Relaxed structures from a DFT study of BuNH2 adsorbed on TiN(111), with a full layer of O in the places of the next N, and H on one O in three

They can include metastable forms and reference structures, such as a clean host or a free molecule. Learned potentials proposed many of the starting structures, and made any amorphous part.

A slab (C4H15N37O24Ti48), relaxed in vdW-DF2 with the first 48 atoms held:
128
Lattice="10.6041 0 0 -5.3021 9.1834 0 0 0 31.7688" pbc="T T F"
O 1.768 0 5.124
O 7.069 0 5.124
O -0.883 1.531 5.124
O 4.418 1.531 5.124
O 1.768 3.061 5.124
O 7.069 3.061 5.124
O -0.883 4.592 5.124
O 4.418 4.592 5.124
O -3.535 6.122 5.124
O 1.768 6.122 5.124
O -0.883 7.653 5.124
O 4.418 7.653 5.124
Ti 3.534 0 6.098
Ti 8.837 0 6.098
Ti 0.883 1.531 6.098
Ti 6.186 1.531 6.098
Ti -1.768 3.061 6.098
Ti 3.534 3.061 6.098
Ti 0.883 4.592 6.098
Ti 6.186 4.592 6.098
Ti -1.768 6.122 6.098
Ti 3.534 6.122 6.098
Ti -4.418 7.653 6.098
Ti 0.883 7.653 6.098
N 0 0 7.348
N 5.302 0 7.348
N 2.651 1.531 7.348
N 7.953 1.531 7.348
N 0 3.061 7.348
N 5.302 3.061 7.348
N -2.651 4.592 7.348
N 2.651 4.592 7.348
N 0 6.122 7.348
N 5.302 6.122 7.348
N -2.651 7.653 7.348
N 2.651 7.653 7.348
Ti 1.768 0 8.597
Ti 7.069 0 8.597
Ti -0.883 1.531 8.597
Ti 4.418 1.531 8.597
Ti 1.768 3.061 8.597
Ti 7.069 3.061 8.597
Ti -0.883 4.592 8.597
Ti 4.418 4.592 8.597
Ti -3.535 6.122 8.597
Ti 1.768 6.122 8.597
Ti -0.883 7.653 8.597
Ti 4.418 7.653 8.597
N 6.186 4.592 9.849
N -1.768 6.125 9.848
N -4.416 7.653 9.849
N -1.768 9.181 9.847
N 0.884 1.532 9.854
N 6.184 1.536 9.855
N -1.76 3.061 9.853
N 3.54 3.062 9.855
N 0.883 4.585 9.853
N 3.531 6.128 9.853
N 0.885 7.654 9.854
N 3.529 9.18 9.852
Ti 5.301 0.007 11.099
Ti 2.656 1.531 11.101
Ti 7.952 1.534 11.109
Ti 0.009 3.055 11.132
Ti 5.316 3.085 11.129
Ti -2.646 4.582 11.093
Ti 2.654 4.591 11.108
Ti -0.003 6.112 11.092
Ti 5.29 6.122 11.093
Ti -2.648 7.656 11.128
Ti 2.644 7.657 11.133
Ti 5.295 9.175 11.095
N -3.534 6.121 12.343
N 1.778 0.001 12.352
N -0.88 1.542 12.369
N 4.416 1.526 12.371
N 1.754 3.065 12.369
N 7.058 3.058 12.367
N -0.883 4.588 12.371
N 4.422 4.58 12.368
N 1.775 6.13 12.367
N -0.889 7.66 12.352
N 4.413 7.651 12.37
N 1.777 9.174 12.368
Ti 8.892 0.089 13.586
Ti 6.225 1.441 13.574
Ti 0.93 1.45 13.572
Ti 3.44 3.05 13.573
Ti 8.734 3.087 13.585
Ti 0.935 4.685 13.589
Ti 6.231 4.663 13.553
Ti 3.604 6.046 13.581
Ti -1.736 6.11 13.586
Ti 0.791 7.653 13.566
Ti 6.161 7.677 13.568
Ti 3.536 0.002 13.662
O 2.653 1.522 14.621
O 7.952 1.532 14.614
O -2.656 4.611 14.649
O 2.653 4.59 14.614
O -0.006 6.119 14.618
O -2.651 7.647 14.628
O -0.006 9.182 14.617
O 5.304 9.176 14.622
O 0.002 3.062 14.724
O 5.299 3.054 14.722
O 5.317 6.123 14.658
O 2.644 7.652 14.72
H 5.268 2.999 15.689
H 0.026 3.062 15.693
H 2.582 7.643 15.687
H -3.018 6.983 16.083
H 6.189 6.162 16.317
H -2.981 5.465 16.766
N -3.503 6.347 16.788
H 4.517 7.534 16.876
H 9.516 0.831 16.96
H -4.03 8.93 17.272
H 8.101 0.025 17.624
C 9.169 0.202 17.782
C 4.657 8.063 17.823
C -3.617 6.995 18.145
C -4.439 8.292 18.064
H -2.599 7.195 18.481
H 4.261 7.416 18.617
H 9.279 0.752 18.722
H 6.529 6.276 18.828
H -4.3 8.826 19.01
